Relaxed surfaces of Sr2ZrO4 (Pbam)

Miller indices refer to the conventional cell with roughly a = 6.0 Å, b = 10.2 Å, c = 3.4 Å. A slab's termination, or an adsorbate's site, needn't be the most stable one. Unless it was free, the lattice is the bulk crystal's, which may come from another functional.

A (111) slab (32 O, 16 Sr and 8 Zr atoms), relaxed in r2SCAN:
56
Lattice="6.9324 0 0 1.6486 10.6672 0 0 0 25.7878" pbc="T T F"
O 1.093 2.65 7.762
Sr 2.188 7.93 7.905
Sr 5.671 2.218 8.171
O 6.788 7.56 8.312
O 8.146 10.023 8.342
O 3.955 3.85 8.35
O 3.872 0.61 8.722
Zr 2.027 3.969 8.863
Sr 5.024 5.944 8.933
Zr 6.287 9.449 8.939
Sr 1.489 0.587 9.164
O 2.457 5.996 9.287
O 4.198 8.679 9.312
O 6.892 4.483 9.759
O 6.418 1.634 10.508
O 2.158 3.066 10.677
Sr 7.584 6.812 10.779
O 6.462 9.228 10.921
Sr 4.028 1.538 11.116
O 5.145 6.659 11.325
Zr 7.029 3.354 11.474
Zr 4.383 8.584 11.452
O 3.794 10.559 11.559
Sr 3.296 5.14 11.851
O 2.522 7.912 12.143
Sr 8.318 10.384 12.109
O 5.146 3.551 12.417
O 0.888 5.023 12.462
O 4.734 0.745 13.326
O 0.476 2.216 13.371
O 4.748 8.523 13.645
Sr 5.885 6.05 13.678
Sr 2.326 0.627 13.937
O 3.477 5.876 14.229
Zr 5.526 2.413 14.314
Zr 2.888 7.851 14.336
O 2.125 9.776 14.463
Sr 1.594 4.23 14.672
O 7.741 7.207 14.867
Sr 6.619 9.623 15.008
O 3.464 2.702 15.111
O 6.136 4.133 15.28
O 5.663 1.285 16.029
O 3.073 7.756 16.476
O 4.813 10.439 16.501
Sr 4.134 5.181 16.624
Zr 7.916 6.985 16.849
Zr 3.595 1.799 16.925
Sr 2.246 10.491 16.855
O 1.75 5.158 17.066
O 1.667 1.918 17.437
O 6.057 6.412 17.445
O 7.415 8.874 17.475
Sr 6.884 3.55 17.617
Sr 5.083 8.505 17.883
O 4.529 3.117 18.025

A (101) slab (32 O, 16 Sr and 8 Zr atoms), relaxed in r2SCAN:
56
Lattice="6.9324 0 0 0 10.2508 0 0 0 27.415" pbc="T T F"
O 1.102 3.447 8.119
Sr 4.873 6.76 8.349
Sr 5.703 3.027 8.618
O 3.97 4.67 8.62
O 2.498 7.043 8.68
Zr 1.987 5.04 8.856
O 6.526 0.397 9.535
O 6.902 5.835 9.466
O 3.892 1.694 9.585
Sr 0.745 8.39 9.764
Sr 1.517 1.788 10.006
O 5.135 8.272 10.216
Zr 4.698 0.043 10.321
O 2.103 4.72 10.857
O 6.417 3.294 10.999
O 2.612 9.67 10.953
Sr 3.283 7.064 11.348
Zr 0.087 5.225 11.465
Sr 4.021 3.377 11.567
O 0.865 7.119 11.923
O 4.872 0.415 12.28
O 5.139 5.681 12.335
O 2.166 1.895 12.48
Sr 5.943 8.384 12.875
Zr 2.753 10.223 12.987
Sr 6.682 1.898 13.071
O 3.52 8.353 13.456
O 0.448 4.673 13.601
O 0.884 9.798 13.814
O 4.744 3.227 13.959
Sr 1.582 7.023 14.344
Zr 5.511 5.098 14.428
Sr 2.321 3.259 14.54
O 6.098 7.02 14.935
O 3.125 0.556 15.08
O 3.392 5.541 15.135
O 0.466 1.993 15.492
Sr 4.243 8.502 15.848
Zr 1.245 0.1 15.95
Sr 4.981 1.939 16.067
O 1.847 8.419 16.416
O 5.652 4.545 16.462
O 6.161 9.845 16.558
Zr 3.566 5.168 17.094
O 3.129 3.146 17.199
Sr 6.747 6.913 17.409
Sr 0.587 3.265 17.651
O 4.372 6.819 17.83
O 1.362 0.709 17.949
O 1.738 5.523 17.88
Zr 6.277 10.166 18.559
O 5.766 1.917 18.735
Sr 2.561 8.153 18.797
O 4.294 9.796 18.795
Sr 3.391 1.635 19.066
O 0.229 8.572 19.296

A (011) slab (32 O, 16 Sr and 8 Zr atoms), relaxed in r2SCAN:
56
Lattice="6.0523 0 0 0 10.7938 0 0 0 27.8317" pbc="T T F"
O 0.719 7.598 7.635
Sr 0.469 2.241 7.713
O 4.649 3.41 8.446
O 5.49 0.178 8.539
O 1.671 4.349 8.588
Zr 0.026 9.08 8.695
Sr 5.67 5.58 8.768
Sr 2.522 6.884 9.231
O 2.141 1.58 9.258
Zr 3.079 3.383 9.682
O 4.634 8.218 9.728
O 1.362 9.104 10.154
Sr 3.443 10.608 10.273
O 3.804 5.205 10.461
Sr 0.408 1.096 10.909
O 0.759 6.398 10.867
O 4.31 2.284 11.347
O 1.684 3.235 11.707
Zr 6.034 8.1 11.742
Sr 5.619 4.51 12.033
O 5.227 9.968 12.029
O 2.2 0.418 12.458
Sr 2.6 5.85 12.527
Zr 2.989 2.28 12.944
O 4.709 7.188 12.998
O 1.28 8.094 13.297
O 3.811 4.023 13.704
Sr 3.41 9.396 13.657
O 0.785 5.285 14.128
Sr 0.384 10.707 14.174
O 4.306 1.214 14.535
O 1.683 2.121 14.834
Zr 6.016 7.028 14.888
Sr 5.626 3.458 15.305
O 5.226 8.89 15.373
Sr 2.593 4.799 15.799
O 2.201 10.135 15.802
Zr 3.008 1.209 16.09
O 4.71 6.073 16.125
O 1.284 7.025 16.485
Sr 3.434 8.212 16.923
O 3.785 2.911 16.965
O 0.778 4.104 17.37
Sr 0.416 9.495 17.559
O 4.389 0.204 17.678
O 1.608 1.09 18.104
Zr 0.053 5.926 18.149
Sr 5.548 2.424 18.601
O 5.168 7.728 18.574
Zr 3.053 0.228 19.137
Sr 2.644 3.729 19.064
O 4.697 4.96 19.244
O 2.464 9.131 19.292
O 1.623 5.898 19.386
Sr 3.495 7.068 20.119
O 3.745 1.71 20.197

A (001) slab (32 O, 16 Sr and 8 Zr atoms), relaxed in r2SCAN:
56
Lattice="6.0523 0 0 0 10.2508 0 0 0 28.9225" pbc="T T F"
O 2.374 3.328 7.631
O 3.678 6.923 7.631
Zr 3.026 5.125 8.121
Sr 3.45 1.739 9.242
Sr 2.602 8.511 9.242
Sr 0.525 3.2 9.288
Sr 5.527 7.051 9.288
O 4.434 4.648 9.431
O 1.618 5.603 9.431
O 1.446 0.534 9.585
O 4.606 9.717 9.585
Zr 0 0 10.892
O 5.253 1.939 10.97
O 2.251 3.241 11.002
O 3.802 7.01 11.002
O 0.799 8.312 10.97
Zr 3.026 5.125 11.311
Sr 3.434 1.813 12.713
Sr 2.618 8.438 12.713
O 1.31 0.48 12.793
Sr 0.402 3.253 12.751
O 4.344 4.658 12.782
O 1.708 5.593 12.782
Sr 5.65 6.998 12.751
O 4.742 9.771 12.793
Zr 0 0 14.306
O 5.25 1.909 14.461
O 2.223 3.216 14.461
O 3.829 7.035 14.461
O 0.803 8.341 14.461
Zr 3.026 5.125 14.616
O 1.318 0.468 16.14
O 4.337 4.646 16.129
O 1.716 5.605 16.129
O 4.734 9.783 16.14
Sr 3.428 1.872 16.171
Sr 0.408 3.313 16.21
Sr 5.645 6.938 16.21
Sr 2.624 8.378 16.171
Zr 0 0 17.611
O 5.277 1.884 17.92
O 0.775 8.367 17.92
O 2.227 3.186 17.953
Zr 3.026 5.125 18.03
O 3.826 7.065 17.953
O 4.472 4.592 19.337
O 1.58 5.659 19.337
O 1.408 0.478 19.491
O 4.644 9.773 19.491
Sr 3.551 1.926 19.634
Sr 2.501 8.325 19.634
Sr 0.424 3.386 19.68
Sr 5.628 6.865 19.68
Zr 0 0 20.801
O 5.4 1.797 21.291
O 0.652 8.453 21.291
